Relaxed structures: BaMg2As2O8

In BaMg2As2O8, every As atom was replaced by P, Sb or Bi. Each began in the structure of BaMg2As2O8, and the atoms and the lattice relaxed within its symmetry.

BaMg2As2O8 (R-3), relaxed in r2SCAN+D3(BJ)-ATM:
{"group": "R-3", "cell": {"a": 4.995, "c": 23.128}, "sites": [["As", "6c", 0, 0, 0.4254], ["Ba", "3a", 0, 0, 0], ["Mg", "6c", 0, 0, 0.1704], ["O", "6c", 0, 0, 0.3537], ["O", "18f", 0.0041, 0.3497, 0.2176]]}

BaMg2P2O8 (R-3), relaxed in r2SCAN:
{"group": "R-3", "cell": {"a": 4.849, "c": 23.14}, "sites": [["Ba", "3a", 0, 0, 0], ["Mg", "6c", 0, 0, 0.1704], ["O", "6c", 0, 0, 0.3613], ["O", "18f", 0.0117, 0.7029, 0.551], ["P", "6c", 0, 0, 0.4267]]}

BaMg2P2O8 (R-3), relaxed in PBEsol:
{"group": "R-3", "cell": {"a": 4.854, "c": 22.907}, "sites": [["Ba", "3a", 0, 0, 0], ["Mg", "6c", 0, 0, 0.1709], ["O", "6c", 0, 0, 0.3594], ["O", "18f", 0.0134, 0.311, 0.5517], ["P", "6c", 0, 0, 0.4258]]}

BaMg2P2O8 (R-3), relaxed in r2SCAN+D3(BJ)-ATM:
{"group": "R-3", "cell": {"a": 4.839, "c": 22.923}, "sites": [["Ba", "3a", 0, 0, 0], ["Mg", "6c", 0, 0, 0.1705], ["O", "6c", 0, 0, 0.3601], ["O", "18f", 0.012, 0.7026, 0.5514], ["P", "6c", 0, 0, 0.4261]]}

BaMg2Sb2O8 (R-3), relaxed in PBEsol:
{"group": "R-3", "cell": {"a": 5.202, "c": 23.387}, "sites": [["Ba", "3a", 0, 0, 0], ["Mg", "6c", 0, 0, 0.1705], ["O", "6c", 0, 0, 0.3445], ["O", "18f", 0.0067, 0.6869, 0.8839], ["Sb", "6c", 0, 0, 0.4239]]}

BaMg2Sb2O8 (R-3), relaxed in r2SCAN+D3(BJ)-ATM:
{"group": "R-3", "cell": {"a": 5.186, "c": 23.38}, "sites": [["Ba", "3a", 0, 0, 0], ["Mg", "6c", 0, 0, 0.1702], ["O", "6c", 0, 0, 0.3448], ["O", "18f", 0.0057, 0.321, 0.8836], ["Sb", "6c", 0, 0, 0.4239]]}

BaMg2Bi2O8 (R-3), relaxed in PBEsol:
{"group": "R-3", "cell": {"a": 5.321, "c": 22.998}, "sites": [["Ba", "3a", 0, 0, 0], ["Bi", "6c", 0, 0, 0.4216], ["Mg", "6c", 0, 0, 0.1714], ["O", "6c", 0, 0, 0.3361], ["O", "18f", 0.0164, 0.6466, 0.5515]]}

BaMg2Bi2O8 (R-3), relaxed in r2SCAN+D3(BJ)-ATM:
{"group": "R-3", "cell": {"a": 5.306, "c": 23.023}, "sites": [["Ba", "3a", 0, 0, 0], ["Bi", "6c", 0, 0, 0.4217], ["Mg", "6c", 0, 0, 0.171], ["O", "6c", 0, 0, 0.3364], ["O", "18f", 0.0148, 0.6472, 0.5511]]}

BaMg2Sb2O8 (R-3), held on the lattice of BaMg2As2O8, relaxed in r2SCAN:
{"group": "R-3", "cell": {"a": 5.004, "c": 23.408}, "sites": [["Ba", "3a", 0, 0, 0], ["Mg", "6c", 0, 0, 0.1696], ["O", "6c", 0, 0, 0.3431], ["O", "18f", 0.0103, 0.6523, 0.5514], ["Sb", "6c", 0, 0, 0.4221]]}

BaMg2Sb2O8 (R-3), held on the lattice of BaMg2As2O8, relaxed in PBEsol:
{"group": "R-3", "cell": {"a": 5.012, "c": 23.133}, "sites": [["Ba", "3a", 0, 0, 0], ["Mg", "6c", 0, 0, 0.1701], ["O", "6c", 0, 0, 0.3409], ["O", "18f", 0.012, 0.6512, 0.5524], ["Sb", "6c", 0, 0, 0.4211]]}

BaMg2Sb2O8 (R-3), held on the lattice of BaMg2As2O8, relaxed in r2SCAN+D3(BJ)-ATM:
{"group": "R-3", "cell": {"a": 4.995, "c": 23.128}, "sites": [["Ba", "3a", 0, 0, 0], ["Mg", "6c", 0, 0, 0.1698], ["O", "6c", 0, 0, 0.3414], ["O", "18f", 0.0108, 0.6522, 0.5519], ["Sb", "6c", 0, 0, 0.4212]]}
